Relaxed structures from a DFT study of the reaction SiH2CH3* → SiH* + CH4(g) (elimination from an adsorbed fragment; the group's CH3 leaves with one of its own H atoms) at the two atoms of one dimer (Ge-SiH2CH3 and Ge-H) on otherwise H-covered Ge(001)-2×1

They can include metastable forms and reference structures, such as a clean host or a free molecule. Learned potentials proposed many of the starting structures, and made any amorphous part.

A slab (CGe112H52Si), relaxed in r2SCAN+rVV10 with the first 64 atoms held:
166
Lattice="16.001 0 0 0 16.001 0 0 0 27.5" pbc="T T F"
H 2 0.829 6
H 6 0.829 6
H 10.001 0.829 6
H 14.001 0.829 6
H 2 3.171 6
H 6 3.171 6
H 10.001 3.171 6
H 14.001 3.171 6
H 2 4.829 6
H 6 4.829 6
H 10.001 4.829 6
H 14.001 4.829 6
H 2 7.171 6
H 6 7.171 6
H 10.001 7.171 6
H 14.001 7.171 6
H 2 8.83 6
H 6 8.83 6
H 10.001 8.83 6
H 14.001 8.83 6
H 2 11.172 6
H 6 11.172 6
H 10.001 11.172 6
H 14.001 11.172 6
H 2 12.83 6
H 6 12.83 6
H 10.001 12.83 6
H 14.001 12.83 6
H 2 15.172 6
H 6 15.172 6
H 10.001 15.172 6
H 14.001 15.172 6
Ge 2 2 7
Ge 6 2 7
Ge 10.001 2 7
Ge 14.001 2 7
Ge 2 6 7
Ge 6 6 7
Ge 10.001 6 7
Ge 14.001 6 7
Ge 2 10.001 7
Ge 6 10.001 7
Ge 10.001 10.001 7
Ge 14.001 10.001 7
Ge 2 14.001 7
Ge 6 14.001 7
Ge 10.001 14.001 7
Ge 14.001 14.001 7
Ge 0 2 8.414
Ge 4 2 8.414
Ge 8.001 2 8.414
Ge 12.001 2 8.414
Ge 0 6 8.414
Ge 4 6 8.414
Ge 8.001 6 8.414
Ge 12.001 6 8.414
Ge 0 10.001 8.414
Ge 4 10.001 8.414
Ge 8.001 10.001 8.414
Ge 12.001 10.001 8.414
Ge 0 14.001 8.414
Ge 4 14.001 8.414
Ge 8.001 14.001 8.414
Ge 12.001 14.001 8.414
Ge 4.031 0 9.822
Ge 7.969 0 9.823
Ge 12.031 0 9.823
Ge 15.969 0 9.823
Ge 4.031 4 9.822
Ge 7.969 4 9.822
Ge 12.033 3.999 9.822
Ge 15.969 4.001 9.823
Ge 4.031 8 9.821
Ge 7.969 8.001 9.822
Ge 12.033 8 9.821
Ge 15.97 8 9.823
Ge 4.031 12.001 9.822
Ge 7.969 12.001 9.822
Ge 12.033 12.001 9.822
Ge 15.969 12 9.823
Ge 2 0 11.15
Ge 2 4 11.15
Ge 10.001 3.998 11.147
Ge 10.002 8 11.145
Ge 10.002 12.003 11.147
Ge 9.999 0 11.151
Ge 2 8 11.15
Ge 2 12 11.15
Ge 6 0 11.32
Ge 14 0 11.322
Ge 6 4 11.319
Ge 14 4.001 11.323
Ge 5.998 8.001 11.318
Ge 14.001 8 11.321
Ge 6 12.001 11.32
Ge 14 11.999 11.322
Ge 2 2 12.513
Ge 9.999 2.001 12.514
Ge 2 6 12.514
Ge 10.003 6 12.506
Ge 2.002 10 12.515
Ge 10.004 10.001 12.505
Ge 2 14 12.513
Ge 9.999 14 12.514
Ge 6 2 12.782
Ge 14 2.001 12.785
Ge 6.001 6.001 12.78
Ge 13.999 6.002 12.787
Ge 6.001 10 12.781
Ge 13.999 9.998 12.786
Ge 6 14.001 12.782
Ge 13.999 14 12.784
Ge 0.118 2 14.074
Ge 3.882 2 14.072
Ge 8.117 2.003 14.073
Ge 11.881 2 14.075
Ge 0.118 6.001 14.074
Ge 3.884 6 14.073
Ge 8.122 6.014 14.06
Ge 11.876 6.002 14.074
Ge 0.119 10 14.074
Ge 3.885 10 14.074
Ge 8.123 9.988 14.059
Ge 11.877 9.998 14.073
Ge 0.118 14 14.073
Ge 3.882 14 14.072
Ge 8.116 13.999 14.074
Ge 11.881 14 14.074
Ge 0.753 -0.001 15.333
Ge 3.248 -0.001 15.333
Ge 8.75 0.001 15.334
Ge 11.246 -0.001 15.334
Ge 0.754 4 15.334
Ge 3.25 4 15.334
Ge 8.745 4.011 15.326
Ge 11.241 4.002 15.333
Ge 0.756 8 15.335
Ge 3.252 7.999 15.336
Ge 11.223 8.001 15.334
Ge 0.754 12.001 15.334
Ge 3.249 12 15.335
Ge 8.745 11.99 15.327
Ge 11.241 11.999 15.332
Ge 8.718 8.001 15.368
H 0.217 -0.001 16.776
H 3.783 0 16.775
H 8.215 0.001 16.776
H 11.781 0 16.777
H 0.219 3.999 16.777
H 3.786 4.001 16.776
H 8.212 4.011 16.77
H 11.774 4.005 16.777
H 0.22 8 16.778
H 3.788 7.999 16.778
H 11.777 8.002 16.772
H 0.217 12.001 16.776
H 3.784 12.002 16.777
H 8.212 11.986 16.771
H 11.775 11.997 16.776
Si 7.75 8.009 17.548
H 6.844 9.188 17.631
H 6.912 6.785 17.675
H 9.703 7.202 18.842
H 9.657 8.966 18.808
C 9.042 8.069 18.898
H 8.568 8.075 19.881

A slab (Ge112H48Si), relaxed in r2SCAN+rVV10 with the first 64 atoms held:
161
Lattice="16.001 0 0 0 16.001 0 0 0 27.5" pbc="T T F"
H 2 0.829 6
H 6 0.829 6
H 10.001 0.829 6
H 14.001 0.829 6
H 2 3.171 6
H 6 3.171 6
H 10.001 3.171 6
H 14.001 3.171 6
H 2 4.829 6
H 6 4.829 6
H 10.001 4.829 6
H 14.001 4.829 6
H 2 7.171 6
H 6 7.171 6
H 10.001 7.171 6
H 14.001 7.171 6
H 2 8.83 6
H 6 8.83 6
H 10.001 8.83 6
H 14.001 8.83 6
H 2 11.172 6
H 6 11.172 6
H 10.001 11.172 6
H 14.001 11.172 6
H 2 12.83 6
H 6 12.83 6
H 10.001 12.83 6
H 14.001 12.83 6
H 2 15.172 6
H 6 15.172 6
H 10.001 15.172 6
H 14.001 15.172 6
Ge 2 2 7
Ge 6 2 7
Ge 10.001 2 7
Ge 14.001 2 7
Ge 2 6 7
Ge 6 6 7
Ge 10.001 6 7
Ge 14.001 6 7
Ge 2 10.001 7
Ge 6 10.001 7
Ge 10.001 10.001 7
Ge 14.001 10.001 7
Ge 2 14.001 7
Ge 6 14.001 7
Ge 10.001 14.001 7
Ge 14.001 14.001 7
Ge 0 2 8.414
Ge 4 2 8.414
Ge 8.001 2 8.414
Ge 12.001 2 8.414
Ge 0 6 8.414
Ge 4 6 8.414
Ge 8.001 6 8.414
Ge 12.001 6 8.414
Ge 0 10.001 8.414
Ge 4 10.001 8.414
Ge 8.001 10.001 8.414
Ge 12.001 10.001 8.414
Ge 0 14.001 8.414
Ge 4 14.001 8.414
Ge 8.001 14.001 8.414
Ge 12.001 14.001 8.414
Ge 4.031 0 9.822
Ge 7.969 0 9.822
Ge 12.03 0 9.823
Ge 15.969 0 9.823
Ge 4.031 4 9.822
Ge 7.964 3.998 9.817
Ge 12.033 3.998 9.819
Ge 15.971 4 9.821
Ge 4.035 8 9.825
Ge 7.973 8.001 9.829
Ge 12.025 8 9.827
Ge 15.969 8.001 9.825
Ge 4.033 12 9.823
Ge 7.966 12.003 9.817
Ge 12.036 12.003 9.817
Ge 15.973 12.001 9.821
Ge 2 0 11.149
Ge 2 4 11.149
Ge 9.997 3.992 11.133
Ge 2.002 12 11.15
Ge 10.001 12.01 11.131
Ge 9.999 0 11.151
Ge 2.001 8 11.15
Ge 10 8 11.171
Ge 6 -0.001 11.319
Ge 13.999 0 11.321
Ge 6 4.001 11.32
Ge 14.002 3.997 11.317
Ge 6.003 8 11.328
Ge 13.995 8 11.323
Ge 6.002 11.999 11.322
Ge 14.003 12.006 11.316
Ge 1.999 2 12.512
Ge 9.997 2.002 12.508
Ge 2.001 6 12.513
Ge 9.988 5.977 12.512
Ge 2.004 10.001 12.513
Ge 9.996 10.023 12.512
Ge 2.001 14.001 12.512
Ge 9.998 13.998 12.508
Ge 5.999 1.999 12.781
Ge 14 2.001 12.785
Ge 6.005 5.996 12.789
Ge 14.007 5.995 12.782
Ge 6.008 10.002 12.791
Ge 14.013 10.006 12.78
Ge 6 14 12.781
Ge 14.001 14.001 12.785
Ge 0.118 2 14.073
Ge 3.882 2 14.071
Ge 8.116 1.998 14.069
Ge 11.878 2 14.07
Ge 11.883 5.941 14.067
Ge 0.121 5.999 14.076
Ge 3.883 5.999 14.072
Ge 8.118 5.994 14.09
Ge 0.125 10.002 14.075
Ge 3.886 10 14.074
Ge 8.127 10 14.088
Ge 11.892 10.075 14.068
Ge 0.119 14.001 14.072
Ge 3.883 14.001 14.072
Ge 8.117 13.997 14.07
Ge 11.879 14.006 14.07
Ge 11.119 8.009 15.11
Ge 0.753 0 15.333
Ge 3.248 0 15.332
Ge 11.243 0.002 15.33
Ge 0.754 3.998 15.335
Ge 3.249 4 15.334
Ge 0.755 8 15.335
Ge 3.251 8 15.334
Ge 0.755 12.003 15.335
Ge 3.25 12.001 15.334
Ge 8.749 15.999 15.328
Ge 8.736 3.989 15.35
Ge 11.227 3.975 15.362
Ge 8.632 7.991 15.409
Ge 8.739 12.006 15.352
Ge 11.23 12.033 15.366
H 0.217 -0.001 16.775
H 3.784 0.001 16.774
H 11.782 0.001 16.771
H 0.217 3.998 16.777
H 3.784 3.999 16.776
H 8.203 3.975 16.792
H 11.783 3.985 16.794
H 11.389 7.831 16.782
H 0.217 8.001 16.776
H 3.785 8 16.776
H 0.218 12.001 16.777
H 3.786 12.004 16.776
H 8.204 12.02 16.793
H 11.787 12.021 16.798
H 8.213 15.999 16.77
Si 9.816 7.924 17.539
H 9.93 9.445 17.493
